Relaxed point defects in Li3Ga3N4 (R3m)

Each is one defect in a periodic cell, named by the atoms that it adds and removes. Nearby atoms may have rearranged, and its site needn't be the most stable one. Unless it was free, the lattice is the bulk crystal's, which may come from another functional.

Li in place of one N atom (Ga27Li28N35, charge +4), loosely relaxed in r2SCAN:
90
Lattice="-9.7733 0 0 -4.8866 8.4639 0 -1.6289 -0.9404 -10.8491" pbc="T T T"
Ga -11.403 0.951 -10.263
Ga -4.859 0.998 -10.28
Ga -9.78 3.628 -10.342
Ga -13.014 3.77 -10.28
Ga -6.449 3.751 -10.278
Ga -14.646 6.571 -10.259
Ga -11.518 6.639 -10.341
Ga -8.13 0.945 -10.23
Li -9.762 5.644 -9.5
Li -3.237 1.915 -8.769
Li -8.033 4.593 -8.802
Li -11.457 4.666 -8.757
Li -4.845 4.699 -8.766
Li -6.524 7.512 -8.809
Li -9.803 7.668 -8.805
Li -9.767 1.89 -8.663
Li -6.496 1.886 -8.695
Li -13.013 7.514 -8.663
N -9.718 3.885 -8.369
N -11.263 6.564 -8.369
N -11.419 0.906 -8.306
N -8.13 0.945 -8.295
N -4.838 0.951 -8.305
N -13.013 3.77 -8.332
N -6.482 3.793 -8.304
N -14.693 6.582 -8.304
Li -9.777 -0.006 -7.742
Li -6.495 0.025 -7.674
Li -8.11 2.819 -7.67
Li -4.837 2.85 -7.67
Li -11.418 2.831 -7.64
Li -13.026 5.62 -7.64
Li -3.243 0.342 -7.419
Li -6.21 5.48 -7.414
Li -10.053 5.477 -7.318
Li -13.019 3.765 -6.351
Li -11.264 0.927 -6.298
Li -8.144 0.933 -6.333
Li -4.988 0.995 -6.308
Li -9.708 3.631 -6.316
Li -6.516 3.637 -6.305
Li -14.596 6.707 -6.299
Li -11.474 6.7 -6.317
Li -8.107 6.602 -6.095
N -6.504 0.017 -5.287
N -3.222 0.004 -5.258
N -11.368 2.832 -5.31
N -8.123 2.82 -5.288
N -4.872 2.829 -5.299
N -13.005 5.665 -5.309
N -9.744 5.66 -5.3
N -6.496 5.671 -5.256
N -9.754 0.01 -5.211
Ga -3.235 1.91 -4.564
Ga -11.384 4.709 -4.557
Ga -4.848 4.703 -4.565
Ga -9.752 1.9 -4.522
Ga -6.503 1.884 -4.52
Ga -8.132 4.679 -4.536
Ga -13.001 7.527 -4.522
Ga -9.783 7.542 -4.535
Ga -6.477 7.543 -4.471
N -9.749 1.917 -2.606
N -6.493 1.894 -2.601
N -3.236 1.913 -2.621
N -11.374 4.721 -2.62
N -8.132 4.692 -2.605
N -4.849 4.701 -2.622
N -12.988 7.528 -2.606
N -9.774 7.537 -2.604
N -6.49 7.535 -2.458
Ga -9.644 0.075 -2.057
Ga -3.327 0.071 -2.058
Ga -6.489 5.542 -2.057
Ga -6.508 0.026 -2.001
Ga -8.119 2.813 -2.002
Ga -4.867 2.83 -1.996
Ga -11.378 2.851 -2.004
Ga -12.998 5.65 -2.002
Ga -9.756 5.651 -2.001
Ga -6.459 7.554 -0.215
N -9.734 0.02 -0.065
N -6.55 0.029 -0.053
N -11.378 2.833 -0.06
N -8.135 2.772 -0.054
N -13.008 5.654 -0.059
N -3.256 -0.003 -0.031
N -4.876 2.825 -0.043
N -6.516 5.642 -0.028
N -9.723 5.668 -0.043

Li in place of one N atom (Ga27Li28N35, charge -2), loosely relaxed in r2SCAN:
90
Lattice="-9.7733 0 0 -4.8866 8.4639 0 -1.6289 -0.9404 -10.8491" pbc="T T T"
N -16.244 7.527 -10.784
Ga -8.151 0.933 -10.269
Ga -4.888 0.923 -10.286
Ga -9.758 3.766 -10.27
Ga -6.52 3.756 -10.279
Ga -11.391 6.577 -10.26
Ga -8.139 6.569 -10.252
Ga -11.394 0.933 -10.231
Ga -13.022 3.77 -10.243
Ga -14.646 6.575 -10.217
Li -9.785 1.886 -8.7
Li -6.524 1.878 -8.747
Li -3.26 1.877 -8.704
Li -11.401 4.691 -8.678
Li -8.144 4.697 -8.7
Li -4.894 4.698 -8.689
Li -13.037 7.509 -8.703
Li -9.765 7.516 -8.714
Li -6.53 7.512 -8.686
N -4.908 0.943 -8.368
N -6.518 3.744 -8.35
N -11.407 0.939 -8.289
N -8.15 0.936 -8.331
N -13.03 3.763 -8.308
N -9.773 3.761 -8.318
N -14.658 6.579 -8.277
N -11.404 6.58 -8.314
N -8.152 6.578 -8.311
Li -6.524 -0.008 -7.755
Li -9.781 0.009 -7.708
Li -3.297 0.029 -7.663
Li -8.145 2.811 -7.698
Li -4.891 2.815 -7.707
Li -6.52 5.616 -7.657
Li -9.766 5.662 -7.67
Li -11.402 2.782 -7.617
Li -13.049 5.662 -7.64
Li -8.123 0.893 -6.38
Li -4.996 0.935 -6.43
Li -6.524 3.725 -6.4
Li -13.04 3.795 -6.373
Li -9.769 3.808 -6.378
Li -8.099 6.648 -6.351
Li -11.433 0.747 -6.254
Li -11.422 6.612 -6.341
Li -14.783 6.653 -6.291
N -3.447 0.115 -5.51
N -6.512 5.516 -5.468
N -8.116 2.832 -5.357
N -4.938 2.84 -5.365
N -6.566 0.008 -5.301
N -11.4 2.835 -5.307
N -13.03 5.656 -5.301
N -9.773 5.655 -5.31
N -9.803 0.022 -5.201
Ga -3.37 1.893 -4.672
Ga -9.671 1.94 -4.618
Ga -6.525 1.873 -4.566
Ga -11.398 4.714 -4.55
Ga -8.116 4.718 -4.565
Ga -4.904 4.698 -4.585
Ga -9.753 7.573 -4.575
Ga -13.081 7.543 -4.508
Ga -6.699 7.188 -4.118
Li -1.54 0.994 -3.407
N -3.218 1.945 -2.7
N -9.777 1.956 -2.664
N -4.766 4.597 -2.657
N -6.51 1.875 -2.628
N -8.107 4.687 -2.626
N -11.36 4.758 -2.615
N -12.991 7.525 -2.586
N -9.766 7.55 -2.621
Ga -3.115 -0.014 -2.064
Ga -6.312 5.759 -2.089
Ga -6.504 -0.009 -1.99
Ga -8.154 2.832 -2.005
Ga -4.848 2.791 -2.027
Ga -11.371 2.919 -1.979
Ga -13.007 5.652 -2.006
Ga -9.707 5.671 -2.019
Ga -14.828 8.218 -1.866
N -8.145 2.816 -0.054
N -4.889 2.803 -0.081
N -9.765 5.64 -0.059
N -6.511 5.628 -0.074
N -8.148 8.448 -0.067
N -11.396 2.83 -0.048
N -13.022 5.639 -0.049
N -11.397 8.457 -0.04

Li in place of one N atom (Ga27Li28N35, charge -4), loosely relaxed in r2SCAN:
90
Lattice="-9.7733 0 0 -4.8866 8.4639 0 -1.6289 -0.9404 -10.8491" pbc="T T T"
N -8.16 4.613 -10.843
Ga -8.148 0.911 -10.3
Ga -4.894 0.895 -10.297
Ga -6.511 3.715 -10.282
Ga -8.137 6.544 -10.267
Ga -11.403 0.884 -10.238
Ga -9.794 3.714 -10.23
Ga -13.031 3.752 -10.242
Ga -11.409 6.543 -10.232
Ga -14.67 6.558 -10.229
Li -6.514 1.854 -8.771
Li -9.789 1.843 -8.691
Li -3.253 1.852 -8.709
Li -8.146 4.674 -8.719
Li -4.894 4.686 -8.685
Li -13.051 7.492 -8.703
Li -9.756 7.485 -8.723
Li -6.522 7.492 -8.656
Li -11.407 4.669 -8.613
N -8.122 0.928 -8.386
N -4.907 0.929 -8.379
N -6.505 3.708 -8.367
N -11.408 0.908 -8.301
N -13.036 3.742 -8.304
N -9.783 3.729 -8.288
N -14.665 6.564 -8.292
N -11.409 6.556 -8.289
N -8.137 6.559 -8.311
Li -6.51 -0.034 -7.773
Li -8.142 2.8 -7.713
Li -4.884 2.795 -7.707
Li -9.721 0.022 -7.626
Li -3.311 0.021 -7.631
Li -6.521 5.562 -7.633
Li -13.077 5.666 -7.575
Li -9.727 5.659 -7.595
Li -11.406 2.728 -7.55
Li -8.005 0.943 -6.436
Li -5.022 0.937 -6.433
Li -6.515 3.652 -6.412
Li -13.066 3.785 -6.342
Li -9.744 3.786 -6.341
Li -11.402 6.61 -6.314
Li -1.632 0.608 -6.169
Li -14.888 6.713 -6.22
Li -7.951 6.693 -6.243
N -9.523 0.154 -5.582
N -3.499 0.151 -5.578
N -6.511 5.381 -5.583
N -8.09 2.846 -5.358
N -4.93 2.843 -5.357
N -6.508 0.003 -5.314
N -11.397 2.83 -5.326
N -13.027 5.646 -5.314
N -9.762 5.645 -5.309
Ga -9.646 1.867 -4.698
Ga -3.377 1.86 -4.692
Ga -6.512 1.87 -4.575
Ga -11.4 4.703 -4.568
Ga -8.048 4.741 -4.587
Ga -4.975 4.745 -4.593
Ga -13.093 7.58 -4.596
Ga -9.702 7.578 -4.59
Ga -6.509 7.272 -3.62
Li -1.614 1.037 -3.369
N -9.798 1.919 -2.704
N -3.228 1.906 -2.697
N -6.515 1.852 -2.63
N -8.185 4.591 -2.631
N -4.845 4.611 -2.644
N -11.399 4.735 -2.622
N -12.963 7.511 -2.639
N -9.827 7.506 -2.632
Ga -4.841 2.777 -2.055
Ga -6.509 -0.034 -2.007
Ga -8.187 2.768 -2.029
Ga -11.398 2.898 -1.99
Ga -13.058 5.643 -2.041
Ga -9.74 5.636 -2.035
Ga -6.531 5.658 -1.971
Ga -8.042 8.246 -2.01
Ga -14.744 8.251 -2.012
N -11.398 2.807 -0.053
N -8.165 2.778 -0.065
N -4.883 2.777 -0.106
N -9.773 5.612 -0.056
N -3.258 5.62 -0.067
N -14.635 8.434 -0.018
N -11.405 8.423 -0.047
N -8.175 8.422 -0.013

Li in place of one N atom (Ga27Li28N35, charge +3, atomic moments summing to 0.5 μB), loosely relaxed in r2SCAN:
90
Lattice="-9.7733 0 0 -4.8866 8.4639 0 -1.6289 -0.9404 -10.8491" pbc="T T T"
Ga -8.075 6.619 -10.726
Ga -11.395 0.956 -10.255
Ga -4.868 0.986 -10.269
Ga -9.765 3.634 -10.335
Ga -6.465 3.749 -10.269
Ga -13.019 3.766 -10.276
Ga -14.639 6.576 -10.253
Ga -11.504 6.646 -10.334
Ga -8.126 0.948 -10.239
Li -9.798 5.625 -9.4
Li -3.242 1.904 -8.75
Li -8.025 4.692 -8.758
Li -4.856 4.698 -8.75
Li -6.546 7.501 -8.765
Li -9.718 7.627 -8.759
Li -9.763 1.89 -8.659
Li -6.49 1.89 -8.684
Li -11.466 4.66 -8.733
Li -13.012 7.522 -8.661
N -9.726 3.873 -8.365
N -11.279 6.562 -8.364
N -11.409 0.918 -8.308
N -8.127 0.947 -8.306
N -4.845 0.947 -8.309
N -13.022 3.764 -8.329
N -6.488 3.789 -8.31
N -14.679 6.583 -8.308
Li -9.777 -0.006 -7.736
Li -6.48 0.013 -7.714
Li -11.413 2.831 -7.662
Li -8.113 2.84 -7.717
Li -4.847 2.842 -7.681
Li -13.026 5.624 -7.663
Li -3.237 0.265 -7.463
Li -6.273 5.522 -7.461
Li -10.001 5.506 -7.312
Li -8.134 0.942 -6.353
Li -13.022 3.763 -6.355
Li -11.284 0.948 -6.316
Li -4.97 0.987 -6.326
Li -9.716 3.625 -6.324
Li -6.515 3.656 -6.326
Li -14.589 6.677 -6.317
Li -11.484 6.694 -6.325
Li -8.114 6.596 -6.145
N -9.749 0.013 -5.254
N -6.503 0.016 -5.285
N -3.232 0.005 -5.294
N -11.37 2.831 -5.309
N -8.124 2.823 -5.285
N -4.872 2.829 -5.301
N -13.007 5.665 -5.307
N -9.747 5.658 -5.296
N -6.499 5.662 -5.295
Ga -3.237 1.899 -4.565
Ga -11.385 4.71 -4.554
Ga -4.86 4.707 -4.566
Ga -9.749 1.888 -4.526
Ga -6.501 1.885 -4.528
Ga -8.127 4.686 -4.537
Ga -13.01 7.535 -4.526
Ga -9.776 7.543 -4.536
Ga -6.48 7.541 -4.52
N -9.752 1.9 -2.607
N -6.493 1.898 -2.609
N -3.235 1.9 -2.623
N -11.377 4.722 -2.614
N -8.121 4.7 -2.605
N -4.862 4.707 -2.625
N -12.996 7.531 -2.607
N -9.767 7.537 -2.603
N -6.491 7.542 -2.564
Ga -9.702 0.037 -2.045
Ga -6.507 0.029 -2.004
Ga -3.273 0.037 -2.045
Ga -11.381 2.842 -2.001
Ga -8.121 2.815 -2.006
Ga -4.865 2.831 -1.997
Ga -6.487 5.616 -2.046
Ga -13.011 5.65 -1.999
Ga -9.748 5.651 -1.997
N -9.726 0.024 -0.068
N -6.544 0.028 -0.058
N -11.38 2.828 -0.057
N -8.131 2.776 -0.06
N -13.013 5.654 -0.056
N -3.254 -0.001 -0.046
N -4.874 2.825 -0.048
N -6.513 5.641 -0.047
N -9.726 5.666 -0.037

Li in place of one N atom (Ga27Li28N35, charge -1, atomic moments summing to 0.7 μB), loosely relaxed in r2SCAN:
90
Lattice="-9.7733 0 0 -4.8866 8.4639 0 -1.6289 -0.9404 -10.8491" pbc="T T T"
N -11.367 -0.923 -10.808
Ga -8.148 0.935 -10.265
Ga -4.89 0.941 -10.261
Ga -9.757 3.777 -10.278
Ga -6.529 3.767 -10.291
Ga -8.14 6.579 -10.259
Ga -11.395 0.948 -10.224
Ga -13.026 3.775 -10.241
Ga -14.65 6.578 -10.23
Ga -11.4 6.578 -10.249
Li -9.78 1.893 -8.705
Li -6.523 1.883 -8.737
Li -3.259 1.882 -8.692
Li -11.4 4.692 -8.682
Li -8.146 4.703 -8.694
Li -4.897 4.696 -8.7
Li -13.035 7.511 -8.703
Li -9.768 7.519 -8.714
Li -6.527 7.513 -8.694
N -6.525 3.75 -8.363
N -11.404 0.94 -8.287
N -8.148 0.935 -8.328
N -4.898 0.945 -8.337
N -13.031 3.765 -8.309
N -9.768 3.767 -8.331
N -14.659 6.58 -8.294
N -11.404 6.581 -8.31
N -8.148 6.58 -8.318
Li -9.778 0.006 -7.732
Li -6.518 -0.006 -7.747
Li -3.277 0.016 -7.674
Li -8.147 2.811 -7.707
Li -4.893 2.817 -7.704
Li -6.518 5.617 -7.675
Li -13.045 5.658 -7.66
Li -9.767 5.664 -7.682
Li -11.4 2.787 -7.633
Li -8.116 0.889 -6.386
Li -4.953 0.909 -6.402
Li -6.527 3.719 -6.412
Li -13.032 3.792 -6.382
Li -9.778 3.8 -6.391
Li -8.101 6.622 -6.359
Li -11.417 0.762 -6.27
Li -14.749 6.628 -6.33
Li -11.417 6.602 -6.348
N -6.517 5.512 -5.469
N -3.352 0.052 -5.382
N -8.122 2.81 -5.356
N -4.932 2.822 -5.364
N -6.547 -0.008 -5.287
N -11.399 2.823 -5.293
N -13.031 5.647 -5.299
N -9.773 5.646 -5.305
N -9.823 -0.016 -5.181
Ga -9.68 1.924 -4.616
Ga -6.524 1.86 -4.563
Ga -3.367 1.906 -4.649
Ga -8.132 4.693 -4.583
Ga -4.897 4.684 -4.592
Ga -11.4 4.708 -4.546
Ga -13.07 7.523 -4.507
Ga -9.753 7.544 -4.546
Ga -6.579 7.18 -4.217
Li -1.594 0.997 -3.423
N -9.785 1.937 -2.651
N -3.227 1.952 -2.68
N -4.803 4.62 -2.661
N -6.511 1.875 -2.627
N -8.137 4.67 -2.642
N -11.373 4.764 -2.613
N -13.03 7.539 -2.579
N -9.739 7.553 -2.602
Ga -6.415 5.696 -2.149
Ga -6.505 -0.006 -1.983
Ga -3.119 0.018 -1.981
Ga -8.147 2.823 -1.998
Ga -4.861 2.804 -2.013
Ga -11.389 2.928 -1.963
Ga -13.029 5.657 -1.998
Ga -9.724 5.672 -2.003
Ga -9.901 -0.064 -1.887
N -8.144 2.822 -0.055
N -4.89 2.811 -0.074
N -13.027 5.643 -0.052
N -9.769 5.644 -0.056
N -6.514 5.66 -0.133
N -6.512 -0.003 -0.042
N -3.272 0.003 -0.028
N -11.398 2.835 -0.04

Li in place of one N atom (Ga27Li28N35, charge -3, atomic moments summing to 0.6 μB), loosely relaxed in r2SCAN:
90
Lattice="-9.7733 0 0 -4.8866 8.4639 0 -1.6289 -0.9404 -10.8491" pbc="T T T"
Ga -8.148 0.909 -10.285
Ga -4.89 0.894 -10.292
Ga -6.505 3.716 -10.273
Ga -8.136 6.542 -10.287
Ga -11.406 0.883 -10.243
Ga -9.797 3.713 -10.231
Ga -13.032 3.751 -10.241
Ga -11.405 6.543 -10.243
Ga -14.677 6.56 -10.239
Li -6.513 1.855 -8.757
Li -9.788 1.843 -8.693
Li -3.255 1.854 -8.71
Li -8.147 4.674 -8.719
Li -4.893 4.69 -8.689
Li -13.051 7.493 -8.71
Li -9.756 7.486 -8.725
Li -6.523 7.496 -8.664
Li -11.407 4.671 -8.622
N -8.125 0.927 -8.372
N -4.902 0.924 -8.377
N -6.508 3.719 -8.355
N -11.408 0.905 -8.311
N -13.036 3.744 -8.306
N -9.781 3.731 -8.295
N -14.672 6.571 -8.301
N -11.405 6.559 -8.303
N -8.135 6.561 -8.331
Li -6.511 -0.033 -7.768
Li -8.14 2.802 -7.702
Li -4.887 2.798 -7.7
Li -9.728 0.018 -7.632
Li -3.303 0.016 -7.643
Li -11.407 2.73 -7.563
Li -6.521 5.587 -7.646
Li -13.079 5.672 -7.591
Li -9.725 5.661 -7.614
Li -8.025 0.93 -6.432
Li -5.002 0.925 -6.432
Li -6.515 3.701 -6.394
Li -13.062 3.797 -6.355
Li -9.751 3.797 -6.355
Li -11.4 6.602 -6.33
Li -1.632 0.62 -6.181
Li -14.888 6.725 -6.206
Li -7.954 6.703 -6.231
N -9.552 0.145 -5.531
N -3.47 0.14 -5.528
N -6.514 5.455 -5.482
N -8.087 2.859 -5.364
N -4.934 2.856 -5.366
N -6.507 0.007 -5.326
N -11.397 2.829 -5.316
N -13.026 5.648 -5.309
N -9.764 5.647 -5.306
Ga -9.637 1.887 -4.707
Ga -3.387 1.882 -4.702
Ga -6.512 1.874 -4.585
Ga -11.4 4.703 -4.566
Ga -8.072 4.739 -4.578
Ga -4.954 4.743 -4.584
Ga -13.072 7.575 -4.603
Ga -9.722 7.573 -4.596
Li -1.617 1.022 -3.46
Ga -6.504 7.264 -3.392
N -9.793 1.896 -2.704
N -3.233 1.887 -2.699
N -6.515 1.847 -2.637
N -8.206 4.561 -2.632
N -4.822 4.577 -2.642
N -11.399 4.72 -2.621
N -12.943 7.504 -2.647
N -9.844 7.498 -2.641
Ga -9.756 -0.119 -2.057
Ga -3.258 -0.128 -2.049
Ga -6.507 -0.033 -2
Ga -8.186 2.748 -2.018
Ga -4.841 2.755 -2.04
Ga -11.399 2.881 -1.989
Ga -6.526 5.48 -1.969
Ga -13.05 5.635 -2.032
Ga -9.748 5.627 -2.028
N -11.398 2.804 -0.058
N -8.163 2.773 -0.063
N -4.883 2.774 -0.095
N -9.774 5.611 -0.06
N -3.259 5.621 -0.068
N -14.645 8.433 -0.071
N -8.165 8.422 -0.06
N -6.528 5.551 -0.014
N -11.406 8.426 -0.048

Li in place of one Ga atom (Ga26Li28N36, charge -2), loosely relaxed in r2SCAN:
90
Lattice="-9.7733 0 0 -4.8866 8.4639 0 -1.6289 -0.9404 -10.8491" pbc="T T T"
Ga -11.402 0.931 -10.253
Ga -8.146 0.939 -10.28
Ga -4.89 0.935 -10.278
Ga -13.03 3.761 -10.259
Ga -9.776 3.76 -10.252
Ga -6.521 3.76 -10.277
Ga -14.667 6.586 -10.254
Ga -11.404 6.579 -10.253
Ga -8.141 6.584 -10.27
Li -9.78 1.873 -8.701
Li -6.517 1.878 -8.736
Li -3.256 1.872 -8.703
Li -11.405 4.698 -8.665
Li -8.146 4.706 -8.711
Li -4.891 4.705 -8.704
Li -13.038 7.519 -8.702
Li -9.769 7.517 -8.713
Li -6.52 7.519 -8.688
N -8.136 0.944 -8.354
N -11.402 0.934 -8.318
N -4.895 0.946 -8.35
N -13.033 3.759 -8.32
N -9.774 3.758 -8.313
N -6.514 3.752 -8.349
N -14.664 6.585 -8.318
N -11.405 6.582 -8.314
N -8.14 6.585 -8.324
Li -9.75 0.012 -7.66
Li -6.513 0.004 -7.707
Li -3.283 0.011 -7.661
Li -8.139 2.821 -7.706
Li -4.891 2.819 -7.705
Li -6.517 5.616 -7.661
Li -11.403 2.786 -7.634
Li -13.06 5.658 -7.636
Li -9.745 5.659 -7.641
Li -8.128 0.949 -6.382
Li -4.901 0.948 -6.38
Li -6.515 3.747 -6.379
Li -11.404 0.766 -6.292
Li -13.048 3.749 -6.347
Li -9.758 3.751 -6.346
Li -11.403 6.599 -6.347
Li -14.801 6.662 -6.295
Li -8.016 6.659 -6.302
N -9.68 0.053 -5.405
N -3.346 0.053 -5.404
N -6.514 5.542 -5.403
N -6.512 0.006 -5.314
N -11.398 2.826 -5.309
N -8.139 2.825 -5.315
N -4.886 2.824 -5.314
N -13.024 5.647 -5.308
N -9.772 5.646 -5.306
Ga -9.763 1.828 -4.6
Ga -3.262 1.828 -4.598
Ga -6.513 1.884 -4.584
Ga -11.401 4.701 -4.571
Ga -8.093 4.724 -4.596
Ga -4.934 4.726 -4.601
Ga -13.071 7.558 -4.599
Ga -9.73 7.558 -4.596
Li -6.511 7.527 -4.507
N -9.768 1.887 -2.64
N -6.508 1.885 -2.635
N -3.254 1.877 -2.639
N -11.395 4.707 -2.626
N -8.141 4.705 -2.635
N -4.889 4.715 -2.64
N -13.033 7.528 -2.64
N -9.769 7.534 -2.636
N -6.505 7.528 -2.551
Ga -9.805 -0.013 -2.021
Ga -6.516 -0.004 -2.024
Ga -3.212 -0.024 -2.019
Ga -11.399 2.816 -2.024
Ga -8.144 2.828 -2.023
Ga -4.873 2.834 -2.035
Ga -13.033 5.652 -2.023
Ga -9.761 5.656 -2.02
Ga -6.518 5.692 -2.018
N -9.763 0.005 -0.055
N -6.517 -0.005 -0.071
N -3.272 -0.001 -0.052
N -11.4 2.821 -0.071
N -8.15 2.823 -0.071
N -4.887 2.821 -0.088
N -13.03 5.643 -0.07
N -9.774 5.641 -0.066
N -6.523 5.63 -0.051

Ga in place of one N atom (Ga28Li27N35, charge +2), loosely relaxed in r2SCAN:
90
Lattice="-9.7733 0 0 -4.8866 8.4639 0 -1.6289 -0.9404 -10.8491" pbc="T T T"
Ga -11.378 0.916 -10.39
Ga -4.906 0.914 -10.408
Ga -11.459 6.504 -10.354
Ga -8.148 6.651 -10.365
Ga -8.15 0.91 -10.278
Ga -13.037 3.731 -10.287
Ga -9.764 3.755 -10.285
Ga -6.526 3.759 -10.28
Ga -14.608 6.504 -10.348
Li -3.261 1.832 -8.979
Li -9.989 7.5 -9.003
Li -6.312 7.493 -8.995
Li -8.144 4.735 -8.805
Li -13.033 7.494 -8.776
Li -9.788 1.839 -8.734
Li -6.498 1.837 -8.746
Li -11.398 4.66 -8.738
Li -4.895 4.661 -8.726
N -14.652 6.532 -8.372
N -11.414 6.532 -8.376
N -11.5 0.841 -8.343
N -4.787 0.835 -8.35
N -8.144 0.911 -8.337
N -13.033 3.637 -8.303
N -9.744 3.782 -8.335
N -6.543 3.783 -8.333
Ga -3.265 -0.527 -7.922
Li -13.032 5.606 -7.763
Li -9.74 -0.067 -7.707
Li -6.548 -0.065 -7.705
Li -11.322 2.831 -7.692
Li -8.14 2.812 -7.747
Li -4.971 2.818 -7.705
Li -9.819 5.661 -7.595
Li -6.477 5.659 -7.594
Li -3.25 1.781 -7.012
Li -8.145 0.933 -6.375
Li -9.716 3.741 -6.368
Li -6.563 3.737 -6.364
Li -13.049 3.902 -6.35
Li -14.628 6.558 -6.365
Li -11.44 6.558 -6.372
Li -11.325 0.651 -6.329
Li -4.96 0.658 -6.33
Li -8.143 6.592 -6.008
N -11.426 2.775 -5.364
N -4.863 2.779 -5.36
N -9.759 -0.043 -5.308
N -6.523 -0.041 -5.315
N -8.138 2.79 -5.314
N -13.031 5.619 -5.313
N -9.766 5.606 -5.291
N -6.516 5.614 -5.282
N -3.259 0.019 -5.085
Ga -6.503 1.847 -4.579
Ga -9.78 1.851 -4.586
Ga -11.396 4.664 -4.578
Ga -4.896 4.669 -4.564
Ga -13.025 7.487 -4.569
Ga -3.264 1.878 -4.495
Ga -8.139 4.637 -4.529
Ga -9.815 7.481 -4.501
Ga -6.481 7.489 -4.493
N -9.77 1.869 -2.65
N -6.504 1.862 -2.641
N -3.261 1.896 -2.587
N -11.398 4.668 -2.65
N -8.135 4.678 -2.611
N -4.887 4.678 -2.634
N -13.014 7.486 -2.648
N -9.794 7.478 -2.599
N -6.497 7.506 -2.589
Ga -9.737 -0.019 -2.05
Ga -3.275 -0.018 -2.06
Ga -6.519 -0.018 -2.023
Ga -11.391 2.809 -2.029
Ga -8.131 2.799 -2.021
Ga -4.898 2.817 -1.994
Ga -13.024 5.604 -2.033
Ga -9.777 5.597 -2.016
Ga -6.505 5.625 -2.002
N -9.696 -0.006 -0.134
N -3.336 -0.012 -0.138
N -11.395 2.785 -0.086
N -8.136 2.809 -0.064
N -9.791 5.58 -0.074
N -6.515 5.648 -0.067
N -3.246 5.586 -0.085
N -11.407 8.441 -0.088
N -4.904 2.815 -0.046

Ga in place of one N atom (Ga28Li27N35, charge +4), loosely relaxed in r2SCAN:
90
Lattice="-9.7733 0 0 -4.8866 8.4639 0 -1.6289 -0.9404 -10.8491" pbc="T T T"
Ga -8.146 6.553 -10.691
Ga -11.4 0.906 -10.358
Ga -4.895 0.904 -10.359
Ga -8.145 0.893 -10.264
Ga -13.035 3.737 -10.298
Ga -9.786 3.726 -10.276
Ga -6.507 3.722 -10.276
Ga -14.605 6.503 -10.324
Ga -11.458 6.503 -10.313
Li -3.262 1.866 -8.955
Li -9.88 7.434 -8.921
Li -6.412 7.435 -8.915
Li -11.401 4.659 -8.762
Li -8.14 4.725 -8.788
Li -4.892 4.659 -8.764
Li -9.777 1.829 -8.724
Li -6.51 1.827 -8.716
Li -13.032 7.5 -8.746
N -14.667 6.534 -8.362
N -11.396 6.533 -8.359
N -11.508 0.857 -8.276
N -8.143 0.902 -8.326
N -4.783 0.852 -8.277
N -13.032 3.656 -8.305
N -9.743 3.777 -8.335
N -6.545 3.772 -8.335
Li -8.145 2.805 -7.753
Li -13.032 5.612 -7.818
Ga -3.26 -0.271 -7.701
Li -9.758 -0.075 -7.711
Li -6.526 -0.077 -7.704
Li -11.308 2.866 -7.715
Li -4.978 2.856 -7.726
Li -9.913 5.568 -7.539
Li -6.371 5.562 -7.538
Li -3.244 2.005 -6.964
Li -8.142 0.917 -6.37
Li -13.055 4.002 -6.361
Li -14.561 6.571 -6.359
Li -11.506 6.566 -6.363
Li -11.205 0.856 -6.278
Li -5.088 0.877 -6.281
Li -9.708 3.683 -6.346
Li -6.577 3.676 -6.343
Li -8.14 6.399 -6.1
N -3.253 -0.034 -5.419
N -11.418 2.76 -5.357
N -4.865 2.764 -5.362
N -9.755 -0.046 -5.278
N -6.531 -0.041 -5.295
N -8.142 2.771 -5.286
N -13.031 5.625 -5.28
N -9.767 5.582 -5.314
N -6.517 5.586 -5.299
Ga -11.399 4.653 -4.567
Ga -4.889 4.654 -4.559
Ga -9.824 7.455 -4.57
Ga -6.469 7.457 -4.556
Ga -9.756 1.841 -4.537
Ga -6.531 1.839 -4.528
Ga -3.261 1.876 -4.535
Ga -8.149 4.604 -4.51
Ga -13.025 7.485 -4.534
N -9.769 1.846 -2.612
N -6.513 1.849 -2.607
N -3.258 1.842 -2.626
N -4.879 4.648 -2.628
N -11.401 4.653 -2.638
N -8.142 4.653 -2.598
N -13.018 7.483 -2.615
N -9.771 7.479 -2.646
N -6.517 7.486 -2.614
Ga -9.736 -0.03 -2.061
Ga -3.287 -0.034 -2.066
Ga -6.507 5.569 -2.052
Ga -6.51 -0.033 -2.016
Ga -11.393 2.79 -2.025
Ga -8.14 2.779 -1.987
Ga -4.894 2.783 -1.998
Ga -13.024 5.597 -2.025
Ga -9.778 5.592 -2.021
N -1.634 2.772 -0.068
N -9.784 5.588 -0.075
N -6.514 5.608 -0.068
N -3.255 5.582 -0.076
N -14.647 8.424 -0.073
N -11.398 8.429 -0.079
N -8.164 8.424 -0.079
N -8.155 2.778 -0.03
N -4.879 2.778 -0.038
